Relaxed structures from a DFT study of these cases:
- Hf(NO3)4 adsorbed on β-Si3N4(0001) with 6.0 OH and 6.0 NH per nm²
- the reaction O-H* + Hf(NO3)4 → O-Hf(NO3)3* + HNO3 on β-Si3N4(0001) with 6.0 OH and 6.0 NH per nm²
- the reaction N-H* + Hf(NO3)4 → N-Hf(NO3)3* + HNO3 on β-Si3N4(0001) with 6.0 OH and 6.0 NH per nm²

They can include metastable forms and reference structures, such as a clean host or a free molecule. Learned potentials proposed many of the starting structures, and made any amorphous part.

A slab (H36HfN64O21Si45), relaxed in r2SCAN+rVV10 with the first 60 atoms held:
167
Lattice="13.1581 0 0 -6.5791 11.3953 0 0 0 30" pbc="T T F"
H 10.907 0.976 6
H 6.859 1.361 6
H 1.971 1.461 6
H 4.328 4.775 6
H 0.28 5.159 6
H 8.55 5.26 6
H -2.251 8.573 6
H 6.859 8.958 6
H 1.971 9.058 6
H 4.546 1.866 6.36
H -0.657 2.727 6.36
H 9.268 3.005 6.359
H -2.033 5.664 6.36
H 5.922 6.525 6.36
H 2.69 6.803 6.359
H 4.546 9.463 6.36
H -0.657 10.323 6.36
H -3.89 10.602 6.359
N 8.772 0 7.197
Si 10.487 0.212 7.197
Si 7.731 1.378 7.197
Si 1.52 2.207 7.197
N -0.203 2.392 7.197
N 4.609 2.426 7.197
N 8.752 2.779 7.197
N 2.193 3.798 7.197
Si 3.908 4.011 7.197
Si 1.152 5.177 7.197
Si 8.099 6.006 7.197
N -1.97 6.225 7.197
N 6.376 6.19 7.197
N 2.173 6.577 7.197
N -4.386 7.597 7.197
Si -2.672 7.809 7.197
Si 7.731 8.975 7.197
Si 1.52 9.804 7.197
N -0.203 9.989 7.197
N 4.609 10.023 7.197
N -4.406 10.375 7.197
N 4.386 0 8.649
N 10.985 1.02 8.649
N 1.97 1.372 8.649
N 6.782 1.406 8.649
Si 5.059 1.591 8.649
Si -1.152 2.42 8.649
Si 9.251 3.586 8.649
N -2.193 3.798 8.649
N 4.406 4.818 8.649
N 0.203 5.205 8.649
N 8.549 5.171 8.649
Si -1.52 5.39 8.649
Si 5.427 6.218 8.649
Si 2.672 7.384 8.649
N 4.386 7.597 8.649
N -2.173 8.617 8.649
N 1.97 8.969 8.649
N 6.782 9.003 8.649
Si 5.059 9.188 8.649
Si -1.152 10.017 8.649
Si -3.908 11.183 8.649
N 8.772 0.001 10.116
Si 10.492 0.199 10.097
Si 7.74 1.391 10.098
Si 1.505 2.209 10.099
N -0.22 2.396 10.1
N 4.613 2.407 10.101
N 8.764 2.793 10.101
N 2.193 3.798 10.12
Si 3.914 3.996 10.099
Si 1.161 5.189 10.097
Si 8.082 6.007 10.099
N -1.967 6.207 10.097
N 6.357 6.196 10.1
N 2.184 6.591 10.1
N -4.387 7.597 10.121
Si -2.666 7.796 10.097
Si 7.74 8.988 10.099
Si 1.505 9.808 10.098
N -0.221 9.993 10.102
N 4.614 10.006 10.099
N -4.392 10.389 10.101
N 10.996 0.994 11.548
N 6.799 1.43 11.55
N 4.415 4.793 11.549
N 0.218 5.221 11.547
N -2.165 8.591 11.55
N 1.945 8.977 11.549
N 6.799 9.025 11.55
N 1.943 1.376 11.552
Si 5.079 1.588 11.566
Si -1.165 2.403 11.563
Si 9.243 3.605 11.566
N 8.519 5.175 11.553
Si -1.502 5.381 11.556
Si 5.409 6.206 11.561
Si 2.662 7.405 11.564
Si 5.078 9.184 11.563
Si -1.162 9.999 11.568
Si -3.913 11.201 11.566
N 10.964 3.796 11.659
N 4.383 7.599 11.659
N -2.191 11.394 11.668
Si 10.471 0.221 13.014
Si 7.733 1.362 13.016
Si 1.535 2.218 13.019
N -0.168 2.419 12.969
N 4.567 2.447 12.97
N 8.756 2.74 12.976
Si 3.89 4.024 13.02
Si 1.155 5.159 13.011
Si 8.105 6.017 13.018
N -2.015 6.237 12.957
N 6.405 6.226 12.965
N 2.171 6.533 12.96
Si -2.69 7.812 13.012
Si 7.73 8.956 13.017
Si 1.542 9.816 13.017
N -0.164 10.002 12.977
N 4.571 10.041 12.968
N -4.401 10.33 12.971
N 8.773 0.004 13.128
N 8.77 7.595 13.148
N 2.192 3.799 13.151
H 4.107 1.826 13.636
H 9.524 2.653 13.643
H -0.486 3.121 13.637
H -2.464 5.622 13.635
H 6.095 6.933 13.631
H 4.108 9.422 13.634
H -3.634 10.242 13.637
H -0.472 10.71 13.645
H 2.909 6.49 13.66
H 8.44 4.233 14.239
H -0.591 5.743 14.188
H 1.862 0.442 14.26
O 10.919 1.079 14.324
O 6.753 1.316 14.321
O 2.057 1.39 14.325
H 11.835 1.392 14.271
H 6.029 1.958 14.257
O 4.351 4.886 14.325
O 0.166 5.141 14.316
H 5.268 5.195 14.254
O 8.597 5.188 14.333
O -2.235 8.668 14.324
O 6.754 8.916 14.325
H -1.314 8.97 14.272
O 2.103 9.04 14.337
H 6.029 9.557 14.26
H 1.85 8.114 14.429
O 10.663 3.701 15.786
O -2.03 5.835 15.963
O 2.136 6.547 16.172
N -2.213 4.644 16.449
O 0.203 7.52 16.498
N 1.074 6.579 16.696
O -2.18 8.549 17.249
O 0.65 5.686 17.527
O -2.028 4.604 17.722
O -4.268 9.01 17.709
Hf -1.29 6.663 17.843
N -3.333 8.292 17.775
O -3.341 7.142 18.39
O -0.368 7.891 19.394
O -1.065 5.912 19.871
N -0.49 6.983 20.317
O -0.119 7.121 21.431

A slab (H36N60O9Si45), relaxed in r2SCAN+rVV10 with the first 60 atoms held:
150
Lattice="13.1581 0 0 -6.5791 11.3953 0 0 0 30" pbc="T T F"
H 10.907 0.976 6
H 6.859 1.361 6
H 1.971 1.461 6
H 4.328 4.775 6
H 0.28 5.159 6
H 8.55 5.26 6
H -2.251 8.573 6
H 6.859 8.958 6
H 1.971 9.058 6
H 4.546 1.866 6.36
H -0.657 2.727 6.36
H 9.268 3.005 6.359
H -2.033 5.664 6.36
H 5.922 6.525 6.36
H 2.69 6.803 6.359
H 4.546 9.463 6.36
H -0.657 10.323 6.36
H -3.89 10.602 6.359
N 8.772 0 7.197
Si 10.487 0.212 7.197
Si 7.731 1.378 7.197
Si 1.52 2.207 7.197
N -0.203 2.392 7.197
N 4.609 2.426 7.197
N 8.752 2.779 7.197
N 2.193 3.798 7.197
Si 3.908 4.011 7.197
Si 1.152 5.177 7.197
Si 8.099 6.006 7.197
N -1.97 6.225 7.197
N 6.376 6.19 7.197
N 2.173 6.577 7.197
N -4.386 7.597 7.197
Si -2.672 7.809 7.197
Si 7.731 8.975 7.197
Si 1.52 9.804 7.197
N -0.203 9.989 7.197
N 4.609 10.023 7.197
N -4.406 10.375 7.197
N 4.386 0 8.649
N 10.985 1.02 8.649
N 1.97 1.372 8.649
N 6.782 1.406 8.649
Si 5.059 1.591 8.649
Si -1.152 2.42 8.649
Si 9.251 3.586 8.649
N -2.193 3.798 8.649
N 4.406 4.818 8.649
N 0.203 5.205 8.649
N 8.549 5.171 8.649
Si -1.52 5.39 8.649
Si 5.427 6.218 8.649
Si 2.672 7.384 8.649
N 4.386 7.597 8.649
N -2.173 8.617 8.649
N 1.97 8.969 8.649
N 6.782 9.003 8.649
Si 5.059 9.188 8.649
Si -1.152 10.017 8.649
Si -3.908 11.183 8.649
Si 10.492 0.2 10.097
Si 7.74 1.386 10.098
Si 1.503 2.205 10.101
N -0.222 2.393 10.099
N 4.616 2.416 10.102
N 8.759 2.792 10.1
N 2.187 3.796 10.119
Si 3.905 4.002 10.098
Si 1.16 5.19 10.097
Si 8.091 6.008 10.095
N -1.961 6.208 10.1
N 6.364 6.189 10.099
N 2.181 6.591 10.097
N -4.382 7.598 10.117
Si -2.663 7.795 10.097
Si 7.741 8.985 10.101
Si 1.506 9.805 10.098
N -0.219 9.993 10.096
N 4.619 10.008 10.103
N -4.395 10.388 10.101
N 2.193 11.393 10.118
N 10.968 1.015 11.542
N 4.369 4.824 11.547
N 0.219 5.226 11.548
N 8.566 5.187 11.536
N -2.157 8.589 11.548
N 1.948 8.974 11.549
N 1.945 1.374 11.552
N 6.798 1.408 11.555
Si 5.075 1.594 11.566
Si -1.165 2.401 11.562
Si 9.249 3.605 11.558
Si -1.501 5.383 11.561
Si 5.416 6.204 11.559
Si 2.672 7.406 11.557
N 4.388 7.596 11.649
N 6.804 8.995 11.555
Si 5.082 9.183 11.57
Si -1.161 10.004 11.557
Si -3.913 11.199 11.568
N 4.388 -0.001 11.663
N -2.19 3.796 11.666
N 4.591 2.487 12.933
N 6.433 6.158 12.924
N 4.606 10.078 12.935
Si 10.484 0.219 13.012
Si 7.735 1.358 13.002
Si 1.544 2.208 13.024
N -0.163 2.413 12.963
N 8.75 2.74 12.972
Si 3.886 4.022 12.998
Si 1.149 5.16 13.011
Si 8.117 6.003 13.003
N -1.999 6.239 12.975
N 2.17 6.54 12.964
Si -2.679 7.815 13.013
Si 7.726 8.935 13.015
Si 1.557 9.811 13.019
N -0.156 10.017 12.957
N -4.407 10.316 12.965
N 8.782 0.004 13.15
N 2.186 3.798 13.156
N -4.373 7.584 13.153
H 9.534 2.639 13.617
H -0.478 3.114 13.632
H -2.479 5.618 13.626
H 2.946 6.473 13.618
H -3.64 10.24 13.632
H -0.476 10.735 13.604
H 4.6 1.949 13.791
H 5.93 6.22 13.801
H 4.689 9.567 13.806
H 8.409 4.238 14.243
H -0.559 5.765 14.23
H 1.824 8.036 14.249
H -1.298 9.006 14.207
H 1.825 0.434 14.26
O 10.92 1.089 14.327
O 6.72 1.321 14.308
O 2.021 1.381 14.345
H 11.847 1.37 14.274
O 4.359 4.919 14.31
O 0.178 5.137 14.326
O 8.62 5.183 14.326
O -2.21 8.684 14.316
O 2.004 8.985 14.35
O 6.742 8.955 14.334
H 7.158 1.001 15.103
H 3.862 4.701 15.104
H 7.097 8.45 15.071

A slab (H35HfN63O18Si45), relaxed in r2SCAN+rVV10 with the first 60 atoms held:
162
Lattice="13.1581 0 0 -6.5791 11.3953 0 0 0 30" pbc="T T F"
H 10.907 0.976 6
H 6.859 1.361 6
H 1.971 1.461 6
H 4.328 4.775 6
H 0.28 5.159 6
H 8.55 5.26 6
H -2.251 8.573 6
H 6.859 8.958 6
H 1.971 9.058 6
H 4.546 1.866 6.36
H -0.657 2.727 6.36
H 9.268 3.005 6.359
H -2.033 5.664 6.36
H 5.922 6.525 6.36
H 2.69 6.803 6.359
H 4.546 9.463 6.36
H -0.657 10.323 6.36
H -3.89 10.602 6.359
N 8.772 0 7.197
Si 10.487 0.212 7.197
Si 7.731 1.378 7.197
Si 1.52 2.207 7.197
N -0.203 2.392 7.197
N 4.609 2.426 7.197
N 8.752 2.779 7.197
N 2.193 3.798 7.197
Si 3.908 4.011 7.197
Si 1.152 5.177 7.197
Si 8.099 6.006 7.197
N -1.97 6.225 7.197
N 6.376 6.19 7.197
N 2.173 6.577 7.197
N -4.386 7.597 7.197
Si -2.672 7.809 7.197
Si 7.731 8.975 7.197
Si 1.52 9.804 7.197
N -0.203 9.989 7.197
N 4.609 10.023 7.197
N -4.406 10.375 7.197
N 4.386 0 8.649
N 10.985 1.02 8.649
N 1.97 1.372 8.649
N 6.782 1.406 8.649
Si 5.059 1.591 8.649
Si -1.152 2.42 8.649
Si 9.251 3.586 8.649
N -2.193 3.798 8.649
N 4.406 4.818 8.649
N 0.203 5.205 8.649
N 8.549 5.171 8.649
Si -1.52 5.39 8.649
Si 5.427 6.218 8.649
Si 2.672 7.384 8.649
N 4.386 7.597 8.649
N -2.173 8.617 8.649
N 1.97 8.969 8.649
N 6.782 9.003 8.649
Si 5.059 9.188 8.649
Si -1.152 10.017 8.649
Si -3.908 11.183 8.649
Si 10.494 0.196 10.097
Si 7.742 1.387 10.099
Si 1.503 2.208 10.098
N -0.222 2.398 10.1
N 4.621 2.415 10.102
N 8.765 2.79 10.102
N 2.192 3.797 10.117
Si 3.911 3.999 10.098
Si 1.16 5.188 10.097
Si 8.082 6.007 10.098
N -1.969 6.206 10.1
N 6.356 6.192 10.098
N 2.183 6.589 10.098
N -4.387 7.597 10.123
Si -2.666 7.796 10.099
Si 7.74 8.99 10.1
Si 1.505 9.807 10.097
N -0.22 9.995 10.098
N 4.617 10.005 10.102
N -4.388 10.387 10.099
N 2.196 11.394 10.112
N 10.994 0.992 11.549
N 1.941 1.372 11.546
N 0.215 5.225 11.546
N 8.523 5.174 11.55
N 1.94 8.973 11.548
N 6.809 1.42 11.555
Si 5.089 1.595 11.568
Si -1.165 2.401 11.564
Si 9.242 3.603 11.565
N 4.398 4.808 11.551
Si -1.505 5.383 11.563
Si 5.412 6.208 11.563
Si 2.663 7.406 11.558
N -2.159 8.592 11.55
N 6.805 9.031 11.556
Si 5.083 9.184 11.568
Si -1.163 10.006 11.561
Si -3.904 11.205 11.56
N 4.394 0.007 11.657
N 10.963 3.795 11.667
N 4.382 7.6 11.655
N 4.581 2.469 12.948
N 6.419 6.249 12.945
Si 10.475 0.213 13.015
Si 7.734 1.356 13.023
Si 1.538 2.208 13.014
N -0.169 2.408 12.97
N 8.755 2.742 12.99
Si 3.878 4.013 12.996
Si 1.145 5.155 13.009
Si 8.108 6.029 13.008
N -2.009 6.241 12.97
N 2.164 6.536 12.961
Si -2.68 7.82 13.019
Si 7.746 8.965 13.019
Si 1.536 9.816 13.013
N -0.167 10.023 12.966
N 4.58 10.038 12.976
N -4.383 10.335 12.964
N 2.179 3.794 13.122
N 2.201 11.391 13.119
N -4.377 7.601 13.155
H 9.546 2.611 13.623
H -0.473 3.117 13.636
H -2.469 5.622 13.638
H 2.918 6.497 13.642
H 6.066 6.917 13.626
H -3.617 10.254 13.633
H -0.485 10.717 13.64
H 4.319 1.859 13.716
H 4.152 9.415 13.661
H 8.492 4.204 14.115
H -1.297 8.988 14.25
H 1.867 0.451 14.282
O 10.914 1.094 14.318
O 6.786 1.26 14.347
O 2.051 1.402 14.336
H 11.835 1.395 14.26
O 4.302 4.84 14.334
O 0.18 5.108 14.326
O 8.596 5.159 14.306
H -0.54 5.756 14.279
H 1.835 8.046 14.261
O -2.215 8.682 14.325
O 2.034 8.992 14.331
O 6.799 8.962 14.346
H 6.061 9.59 14.274
H 6.465 2.079 14.742
O 4.555 7.381 15.181
O 6.217 3.699 15.91
Hf 4.836 5.419 16.069
N 4.695 8.069 16.29
O 4.602 9.249 16.327
N 7.17 4.262 16.595
O 2.711 5.743 16.603
O 8.197 3.741 16.849
O 6.842 5.46 16.957
O 4.941 7.314 17.291
N 2.686 4.75 17.416
O 3.857 4.155 17.486
O 1.742 4.397 18.03

A slab (H35HfN63O18Si45), relaxed in r2SCAN+rVV10 with the first 60 atoms held:
162
Lattice="13.1581 0 0 -6.5791 11.3953 0 0 0 30" pbc="T T F"
H 10.907 0.976 6
H 6.859 1.361 6
H 1.971 1.461 6
H 4.328 4.775 6
H 0.28 5.159 6
H 8.55 5.26 6
H -2.251 8.573 6
H 6.859 8.958 6
H 1.971 9.058 6
H 4.546 1.866 6.36
H -0.657 2.727 6.36
H 9.268 3.005 6.359
H -2.033 5.664 6.36
H 5.922 6.525 6.36
H 2.69 6.803 6.359
H 4.546 9.463 6.36
H -0.657 10.323 6.36
H -3.89 10.602 6.359
N 8.772 0 7.197
Si 10.487 0.212 7.197
Si 7.731 1.378 7.197
Si 1.52 2.207 7.197
N -0.203 2.392 7.197
N 4.609 2.426 7.197
N 8.752 2.779 7.197
N 2.193 3.798 7.197
Si 3.908 4.011 7.197
Si 1.152 5.177 7.197
Si 8.099 6.006 7.197
N -1.97 6.225 7.197
N 6.376 6.19 7.197
N 2.173 6.577 7.197
N -4.386 7.597 7.197
Si -2.672 7.809 7.197
Si 7.731 8.975 7.197
Si 1.52 9.804 7.197
N -0.203 9.989 7.197
N 4.609 10.023 7.197
N -4.406 10.375 7.197
N 4.386 0 8.649
N 10.985 1.02 8.649
N 1.97 1.372 8.649
N 6.782 1.406 8.649
Si 5.059 1.591 8.649
Si -1.152 2.42 8.649
Si 9.251 3.586 8.649
N -2.193 3.798 8.649
N 4.406 4.818 8.649
N 0.203 5.205 8.649
N 8.549 5.171 8.649
Si -1.52 5.39 8.649
Si 5.427 6.218 8.649
Si 2.672 7.384 8.649
N 4.386 7.597 8.649
N -2.173 8.617 8.649
N 1.97 8.969 8.649
N 6.782 9.003 8.649
Si 5.059 9.188 8.649
Si -1.152 10.017 8.649
Si -3.908 11.183 8.649
N 8.768 0.002 10.116
Si 10.488 0.204 10.096
Si 7.738 1.393 10.098
Si 1.5 2.206 10.096
N -0.224 2.391 10.101
N 4.613 2.41 10.101
N 8.756 2.798 10.101
N 2.191 3.793 10.113
Si 3.908 3.998 10.093
Si 1.158 5.184 10.095
Si 8.089 6.01 10.096
N -1.962 6.21 10.099
N 6.362 6.188 10.098
N 2.185 6.587 10.103
N -4.382 7.599 10.117
Si -2.662 7.797 10.098
Si 7.74 8.984 10.099
Si 1.51 9.807 10.101
N -0.217 9.992 10.1
N 4.616 10.012 10.102
N -4.391 10.386 10.101
N 10.954 1.028 11.536
N 1.941 1.369 11.546
N 6.796 1.425 11.55
N 4.393 4.808 11.544
N 0.21 5.181 11.535
N 8.551 5.191 11.543
N -2.156 8.595 11.548
Si 5.077 1.59 11.565
Si -1.177 2.409 11.56
Si 9.238 3.607 11.566
Si -1.502 5.381 11.559
Si 5.419 6.206 11.561
Si 2.674 7.402 11.568
N 4.395 7.598 11.648
N 1.971 8.986 11.556
N 6.804 9.006 11.554
Si 5.08 9.189 11.568
Si -1.154 10.003 11.566
Si -3.913 11.196 11.565
N 4.389 0 11.674
N 10.958 3.801 11.667
N 6.435 6.174 12.936
N 2.133 6.535 12.933
N 4.606 10.093 12.932
Si 10.477 0.235 13.009
Si 7.728 1.367 13.016
Si 1.519 2.209 13.002
N -0.182 2.399 12.969
N 4.562 2.46 12.968
N 8.729 2.752 12.969
Si 3.863 4.029 12.983
Si 1.141 5.163 13.002
Si 8.126 6.015 13.007
N -1.99 6.246 12.969
Si -2.67 7.818 13.013
Si 7.735 8.944 13.007
Si 1.564 9.818 13.015
N -0.146 10.01 12.968
N -4.405 10.329 12.975
N 2.171 3.79 13.121
N -4.367 7.598 13.143
N 8.775 0.014 13.15
H 4.094 1.838 13.627
H -0.487 3.1 13.644
H -2.442 5.625 13.639
H -3.627 10.232 13.627
H -0.452 10.727 13.626
H 9.463 2.722 13.673
H 5.994 6.59 13.746
H 2.323 7.014 13.806
H 4.881 9.664 13.808
H -1.295 8.992 14.24
H 1.863 0.453 14.267
O 10.921 1.07 14.341
O 6.746 1.304 14.324
O 2.053 1.404 14.323
H 11.847 1.352 14.292
H 6.024 1.949 14.261
O 4.325 4.826 14.341
O 0.199 5.125 14.337
H -0.512 5.783 14.293
O -2.215 8.688 14.32
O 2.027 8.937 14.328
O 6.723 8.952 14.305
O 8.663 5.253 14.351
H 8.318 4.359 14.467
H 7.025 8.458 15.072
H 2.381 9.455 15.056
O 6.555 4.139 16.113
O 5.532 6.851 16.147
Hf 4.509 4.86 16.222
O 4.153 2.691 16.411
N 4.444 7.499 16.401
O 4.362 8.685 16.392
O 3.447 6.715 16.659
N 2.983 2.849 16.936
O 2.669 4.115 17.048
O 2.279 1.97 17.287
N 6.764 4.149 17.397
O 7.788 3.819 17.893
O 5.735 4.563 18.061

A slab (H36N60O9Si45), relaxed in r2SCAN+rVV10 with the first 60 atoms held:
150
Lattice="13.1581 0 0 -6.5791 11.3953 0 0 0 30" pbc="T T F"
H 10.907 0.976 6
H 6.859 1.361 6
H 1.971 1.461 6
H 4.328 4.775 6
H 0.28 5.159 6
H 8.55 5.26 6
H -2.251 8.573 6
H 6.859 8.958 6
H 1.971 9.058 6
H 4.546 1.866 6.36
H -0.657 2.727 6.36
H 9.268 3.005 6.359
H -2.033 5.664 6.36
H 5.922 6.525 6.36
H 2.69 6.803 6.359
H 4.546 9.463 6.36
H -0.657 10.323 6.36
H -3.89 10.602 6.359
N 8.772 0 7.197
Si 10.487 0.212 7.197
Si 7.731 1.378 7.197
Si 1.52 2.207 7.197
N -0.203 2.392 7.197
N 4.609 2.426 7.197
N 8.752 2.779 7.197
N 2.193 3.798 7.197
Si 3.908 4.011 7.197
Si 1.152 5.177 7.197
Si 8.099 6.006 7.197
N -1.97 6.225 7.197
N 6.376 6.19 7.197
N 2.173 6.577 7.197
N -4.386 7.597 7.197
Si -2.672 7.809 7.197
Si 7.731 8.975 7.197
Si 1.52 9.804 7.197
N -0.203 9.989 7.197
N 4.609 10.023 7.197
N -4.406 10.375 7.197
N 4.386 0 8.649
N 10.985 1.02 8.649
N 1.97 1.372 8.649
N 6.782 1.406 8.649
Si 5.059 1.591 8.649
Si -1.152 2.42 8.649
Si 9.251 3.586 8.649
N -2.193 3.798 8.649
N 4.406 4.818 8.649
N 0.203 5.205 8.649
N 8.549 5.171 8.649
Si -1.52 5.39 8.649
Si 5.427 6.218 8.649
Si 2.672 7.384 8.649
N 4.386 7.597 8.649
N -2.173 8.617 8.649
N 1.97 8.969 8.649
N 6.782 9.003 8.649
Si 5.059 9.188 8.649
Si -1.152 10.017 8.649
Si -3.908 11.183 8.649
N 8.777 0.002 10.117
Si 10.496 0.199 10.098
Si 7.739 1.386 10.1
Si 1.509 2.211 10.1
N -0.219 2.396 10.1
N 4.616 2.415 10.101
N 8.763 2.79 10.1
N 2.189 3.802 10.117
Si 3.91 4.001 10.095
Si 1.159 5.192 10.097
Si 8.082 6.005 10.098
N -1.966 6.209 10.101
N 6.358 6.188 10.099
N 2.181 6.593 10.099
N 8.771 7.592 10.117
Si -2.67 7.798 10.1
Si 7.738 8.982 10.095
Si 1.51 9.807 10.095
N -0.217 9.988 10.101
N 4.62 10.009 10.099
N -4.4 10.387 10.101
N 10.999 0.996 11.55
N 4.379 4.823 11.537
N 0.217 5.23 11.55
N 8.521 5.17 11.55
N 1.986 8.989 11.537
N 6.792 8.979 11.537
N 4.386 0 11.635
N 1.967 1.392 11.554
N 6.801 1.399 11.555
Si 5.077 1.585 11.564
Si -1.158 2.406 11.565
Si 9.242 3.598 11.565
Si -1.505 5.39 11.565
Si 5.409 6.205 11.558
Si 2.669 7.407 11.558
N -2.189 8.604 11.555
Si 5.08 9.179 11.558
Si -1.166 10.005 11.564
Si -3.911 11.201 11.564
N -2.193 3.798 11.673
N 4.386 7.597 11.664
N 4.608 2.489 12.931
N -0.149 9.96 12.931
N -4.46 10.343 12.93
Si 10.481 0.216 13.013
Si 7.726 1.336 13.011
Si 1.559 2.223 13.011
N -0.151 2.418 12.967
N 8.749 2.719 12.967
Si 3.902 4.027 13.005
Si 1.152 5.17 13.012
Si 8.105 6.009 13.012
N 6.401 6.202 12.97
N -2.02 6.256 12.967
N 2.171 6.548 12.97
Si -2.706 7.835 13.011
Si 7.72 8.962 13.006
Si 1.536 9.801 13.006
N 4.586 10.04 12.97
N 2.198 3.814 13.152
N 8.756 7.592 13.152
N 2.205 11.383 13.152
H 9.525 2.626 13.623
H -0.458 3.136 13.623
H -2.49 5.632 13.622
H 2.942 6.458 13.63
H 6.094 6.916 13.63
H 4.123 9.417 13.631
H 4.869 2.044 13.803
H -0.664 9.968 13.803
H -4.187 10.779 13.803
H 11.859 1.394 14.228
H 8.438 4.226 14.227
H -0.56 5.771 14.226
O 10.941 1.087 14.318
O 2.021 1.358 14.336
O 6.742 1.37 14.334
O 4.351 4.869 14.333
O 0.167 5.132 14.317
H 5.273 5.164 14.265
O 8.63 5.175 14.318
H 1.834 8.045 14.266
O -2.188 8.671 14.334
O 6.766 8.929 14.334
O 2.041 8.991 14.333
H 6.052 9.583 14.268
H 7.053 0.807 15.048
H 2.356 1.913 15.044
H -2.828 8.666 15.05

A slab (H35HfN63O18Si45), relaxed in r2SCAN+rVV10 with the first 60 atoms held:
162
Lattice="13.1581 0 0 -6.5791 11.3953 0 0 0 30" pbc="T T F"
H 10.907 0.976 6
H 6.859 1.361 6
H 1.971 1.461 6
H 4.328 4.775 6
H 0.28 5.159 6
H 8.55 5.26 6
H -2.251 8.573 6
H 6.859 8.958 6
H 1.971 9.058 6
H 4.546 1.866 6.36
H -0.657 2.727 6.36
H 9.268 3.005 6.359
H -2.033 5.664 6.36
H 5.922 6.525 6.36
H 2.69 6.803 6.359
H 4.546 9.463 6.36
H -0.657 10.323 6.36
H -3.89 10.602 6.359
N 8.772 0 7.197
Si 10.487 0.212 7.197
Si 7.731 1.378 7.197
Si 1.52 2.207 7.197
N -0.203 2.392 7.197
N 4.609 2.426 7.197
N 8.752 2.779 7.197
N 2.193 3.798 7.197
Si 3.908 4.011 7.197
Si 1.152 5.177 7.197
Si 8.099 6.006 7.197
N -1.97 6.225 7.197
N 6.376 6.19 7.197
N 2.173 6.577 7.197
N -4.386 7.597 7.197
Si -2.672 7.809 7.197
Si 7.731 8.975 7.197
Si 1.52 9.804 7.197
N -0.203 9.989 7.197
N 4.609 10.023 7.197
N -4.406 10.375 7.197
N 4.386 0 8.649
N 10.985 1.02 8.649
N 1.97 1.372 8.649
N 6.782 1.406 8.649
Si 5.059 1.591 8.649
Si -1.152 2.42 8.649
Si 9.251 3.586 8.649
N -2.193 3.798 8.649
N 4.406 4.818 8.649
N 0.203 5.205 8.649
N 8.549 5.171 8.649
Si -1.52 5.39 8.649
Si 5.427 6.218 8.649
Si 2.672 7.384 8.649
N 4.386 7.597 8.649
N -2.173 8.617 8.649
N 1.97 8.969 8.649
N 6.782 9.003 8.649
Si 5.059 9.188 8.649
Si -1.152 10.017 8.649
Si -3.908 11.183 8.649
Si 10.486 0.202 10.093
Si 7.742 1.383 10.101
Si 1.503 2.203 10.1
N -0.217 2.387 10.095
N 4.613 2.404 10.107
N 8.765 2.785 10.092
N 2.19 3.786 10.111
Si 3.908 3.996 10.093
Si 1.163 5.184 10.098
Si 8.08 6.007 10.093
N -1.957 6.221 10.101
N 6.356 6.204 10.097
N 2.183 6.587 10.096
N 8.77 7.597 10.108
Si -2.665 7.808 10.099
Si 7.738 8.98 10.09
Si 1.493 9.803 10.096
N -0.231 9.983 10.137
N 4.612 10.012 10.091
N -4.388 10.383 10.109
N 2.191 11.392 10.11
N 10.995 0.999 11.54
Si 9.261 3.608 11.543
N 4.371 4.829 11.524
N 8.512 5.161 11.533
N 1.956 8.983 11.532
N 6.782 9.037 11.533
Si -3.857 11.22 11.525
N 1.942 1.357 11.567
N 6.812 1.405 11.567
Si 5.094 1.586 11.574
Si -1.168 2.41 11.551
N -2.182 3.806 11.63
N 0.23 5.218 11.55
Si -1.488 5.392 11.561
Si 5.396 6.208 11.551
Si 2.657 7.41 11.557
N -2.223 8.623 11.56
Si 5.054 9.194 11.553
N 4.379 7.607 11.656
Si -1.114 9.972 11.683
N -2.164 11.381 11.671
N -0.167 2.434 12.944
N 4.61 2.5 12.921
N 8.806 2.732 12.94
N 6.391 6.193 12.948
N -2.01 6.252 12.938
Si 10.471 0.224 13.005
Si 7.763 1.375 13.009
Si 1.531 2.245 13.013
Si 3.9 4.03 12.995
Si 1.149 5.166 13.022
Si 8.089 5.978 12.999
N 2.184 6.537 12.976
Si -2.73 7.774 12.979
Si 7.656 8.876 12.999
Si 1.504 9.811 13.01
N 4.591 10.053 12.971
N -4.414 10.339 13.031
N 2.203 3.806 13.105
N 8.721 7.57 13.068
N -0.188 9.913 13.148
N 2.194 11.392 13.13
H 9.575 2.661 13.605
H -0.507 3.091 13.644
H 2.977 6.403 13.607
H 4.048 9.443 13.591
H -3.582 10.055 13.572
H 6.042 6.809 13.678
H -4.808 11.076 13.652
H 4.883 2.082 13.799
H -2.149 5.668 13.755
H 2.093 8.02 14.069
O 2.261 8.974 14.202
H 5.954 9.541 14.189
O 10.903 1.09 14.323
O 1.816 1.327 14.338
H 11.837 1.337 14.335
O 6.834 1.526 14.349
H 8.421 4.232 14.263
O 4.308 4.874 14.332
O 0.189 5.083 14.332
O 8.587 5.185 14.327
O -2.421 8.676 14.261
O 6.726 8.957 14.317
H 5.251 5.063 14.4
O 4.415 0.137 14.723
H 0.04 5.918 14.804
H 2.574 1.534 14.902
H 7.266 1.261 15.168
Hf -1.077 9.654 15.25
O 0.092 7.732 15.335
N 4.775 0.766 15.782
O 4.279 1.817 16.094
N 0.919 8.176 16.233
O 5.698 0.183 16.44
O 0.745 9.42 16.483
O -3.012 9.978 16.486
O 1.75 7.497 16.742
O -1.679 8.412 17.035
N -2.803 8.99 17.273
O -3.563 8.637 18.121
